Relaxed crystal structures

SrCo2O4 (P21/m), relaxed in r2SCAN:
{"group": "P2_1/m", "cell": {"a": 5.67, "b": 3.829, "c": 7.241, "beta": 101.33}, "sites": [["Sr", "2e", 0.2307, 0.25, 0.4254], ["Co", "2e", 0.3473, 0.25, 0.8824], ["Co", "2e", 0.8456, 0.25, 0.8907], ["O", "2e", 0.0444, 0.25, 0.7053], ["O", "2e", 0.1439, 0.25, 0.0658], ["O", "2e", 0.5575, 0.25, 0.7057], ["O", "2e", 0.6395, 0.25, 0.0679]]}

SrCo4O8 (R-3m), relaxed in r2SCAN:
{"group": "R-3m", "cell": {"a": 5.585, "c": 17.537}, "sites": [["Sr", "3a", 0, 0, 0], ["Co", "3b", 0, 0, 0.5], ["Co", "9d", 0.5, 0, 0.5], ["O", "6c", 0, 0, 0.22], ["O", "18h", 0.1667, 0.8333, 0.1113]]}

Sr18Co12O35 (P1), relaxed in r2SCAN:
{"group": "P1", "cell": {"a": 7.525, "b": 11.942, "c": 11.955, "alpha": 118.98, "beta": 99.09, "gamma": 99.01}, "sites": [["Sr", "1a", 0, 0, 0], ["Sr", "1a", 0.0002, 0.1677, 0.8089], ["Sr", "1a", 0.1649, 0.1315, 0.5174], ["Sr", "1a", 0.1659, 0.3297, 0.334], ["Sr", "1a", 0.1658, 0.516, 0.1355], ["Sr", "1a", 0.323, 0.6379, 0.6348], ["Sr", "1a", 0.3231, 0.8263, 0.4698], ["Sr", "1a", 0.3329, 0.4702, 0.8337], ["Sr", "1a", 0.4962, 0.1685, 0.8101], ["Sr", "1a", 0.5, 0.8055, 0.1703], ["Sr", "1a", 0.5072, 0.9997, 0.9993], ["Sr", "1a", 0.6666, 0.1324, 0.5153], ["Sr", "1a", 0.667, 0.5146, 0.1345], ["Sr", "1a", 0.6729, 0.3299, 0.333], ["Sr", "1a", 0.821, 0.6382, 0.6348], ["Sr", "1a", 0.8277, 0.4689, 0.8352], ["Sr", "1a", 0.8323, 0.8278, 0.467], ["Sr", "1a", 0.9956, 0.8067, 0.1699], ["Co", "1a", 0.0019, 0.3971, 0.598], ["Co", "1a", 0.1634, 0.9171, 0.7245], ["Co", "1a", 0.1657, 0.7256, 0.9232], ["Co", "1a", 0.329, 0.2588, 0.045], ["Co", "1a", 0.3299, 0.0433, 0.2614], ["Co", "1a", 0.4976, 0.5858, 0.3877], ["Co", "1a", 0.5017, 0.3964, 0.5925], ["Co", "1a", 0.6641, 0.922, 0.7172], ["Co", "1a", 0.6657, 0.7248, 0.9206], ["Co", "1a", 0.8316, 0.0589, 0.2537], ["Co", "1a", 0.8321, 0.2476, 0.0631], ["Co", "1a", 0.9968, 0.585, 0.3896], ["O", "1a", 0.0777, 0.5572, 0.7459], ["O", "1a", 0.0783, 0.7404, 0.5624], ["O", "1a", 0.1123, 0.0924, 0.2751], ["O", "1a", 0.1182, 0.2727, 0.0966], ["O", "1a", 0.1648, 0.0166, 0.6356], ["O", "1a", 0.1651, 0.6333, 0.0197], ["O", "1a", 0.2234, 0.5558, 0.3628], ["O", "1a", 0.2446, 0.3623, 0.5653], ["O", "1a", 0.2503, 0.0788, 0.9097], ["O", "1a", 0.2531, 0.9116, 0.082], ["O", "1a", 0.3323, 0.3611, 0.963], ["O", "1a", 0.3377, 0.9641, 0.3658], ["O", "1a", 0.4001, 0.7414, 0.899], ["O", "1a", 0.4071, 0.8991, 0.7432], ["O", "1a", 0.4872, 0.4671, 0.4687], ["O", "1a", 0.4968, 0.6782, 0.2872], ["O", "1a", 0.5048, 0.292, 0.694], ["O", "1a", 0.5735, 0.2728, 0.0948], ["O", "1a", 0.5787, 0.0934, 0.2751], ["O", "1a", 0.5828, 0.743, 0.5716], ["O", "1a", 0.5867, 0.575, 0.7497], ["O", "1a", 0.6674, 0.6309, 0.0155], ["O", "1a", 0.6678, 0.015, 0.6337], ["O", "1a", 0.7267, 0.3622, 0.563], ["O", "1a", 0.7424, 0.5546, 0.3617], ["O", "1a", 0.7436, 0.8977, 0.0652], ["O", "1a", 0.7479, 0.0756, 0.8994], ["O", "1a", 0.8334, 0.9693, 0.3531], ["O", "1a", 0.8397, 0.3531, 0.9858], ["O", "1a", 0.8434, 0.1837, 0.1758], ["O", "1a", 0.9215, 0.8991, 0.7443], ["O", "1a", 0.9282, 0.7434, 0.8998], ["O", "1a", 0.9876, 0.4604, 0.4744], ["O", "1a", 0.9901, 0.2808, 0.6766], ["O", "1a", 0.9943, 0.6847, 0.2864]]}

SrCo12O19 (P63/mmc), relaxed in r2SCAN:
{"group": "P6_3/mmc", "cell": {"a": 5.622, "c": 21.755}, "sites": [["Sr", "2c", "1/3", "2/3", 0.25], ["Co", "2a", 0, 0, 0], ["Co", "2b", 0, 0, 0.25], ["Co", "4f", "1/3", "2/3", 0.5271], ["Co", "4f", "1/3", "2/3", 0.6915], ["Co", "12k", 0.1664, 0.3328, 0.1083], ["O", "4e", 0, 0, 0.1532], ["O", "4f", "1/3", "2/3", 0.0619], ["O", "6h", 0.8122, 0.6244, 0.25], ["O", "12k", 0.1486, 0.2972, 0.556], ["O", "12k", 0.5064, 1.0128, 0.6519]]}

SrCo6O11 (P63/mmc), relaxed in r2SCAN:
{"group": "P6_3/mmc", "cell": {"a": 5.57, "c": 12.529}, "sites": [["Sr", "2c", "1/3", "2/3", 0.25], ["Co", "2d", "1/3", "2/3", 0.75], ["Co", "4e", 0, 0, 0.1477], ["Co", "6g", 0.5, 0, 0], ["O", "4f", "1/3", "2/3", 0.5798], ["O", "6h", 0.8544, 0.7088, 0.25], ["O", "12k", 0.1743, 0.3486, 0.0795]]}

CoO2 (I4/m), relaxed in r2SCAN:
{"group": "I4/m", "cell": {"a": 9.383, "c": 2.822}, "sites": [["Co", "8h", 0.1515, 0.3335, 0], ["O", "8h", 0.0424, 0.6607, 0], ["O", "8h", 0.2978, 0.6548, 0]]}

Sr8Co8O23 (I4/mmm), relaxed in r2SCAN:
{"group": "I4/mmm", "cell": {"a": 10.784, "c": 7.679}, "sites": [["Sr", "8i", 0.2509, 0, 0], ["Sr", "8j", 0.2406, 0.5, 0], ["Co", "4d", 0, 0.5, 0.25], ["Co", "4e", 0, 0, 0.2476], ["Co", "8f", 0.25, 0.25, 0.25], ["O", "2a", 0, 0, 0], ["O", "4c", 0, 0.5, 0], ["O", "8h", 0.2347, 0.2347, 0], ["O", "16k", 0.1294, 0.6294, 0.25], ["O", "16m", 0.1169, 0.1169, 0.2819]]}

SrCo2O4 (Pmmn), relaxed in r2SCAN:
{"group": "Pmmn", "origin": 2, "cell": {"a": 5.698, "b": 11.375, "c": 4.947}, "sites": [["Sr", "2a", 0.25, 0.25, 0.1351], ["Sr", "2b", 0.25, 0.75, 0.4561], ["Co", "4c", 0, 0, 0], ["Co", "4e", 0.25, 0.0031, 0.5001], ["O", "4e", 0.25, 0.0871, 0.8291], ["O", "4e", 0.25, 0.5833, 0.1646], ["O", "8g", 0.0022, 0.589, 0.6657]]}
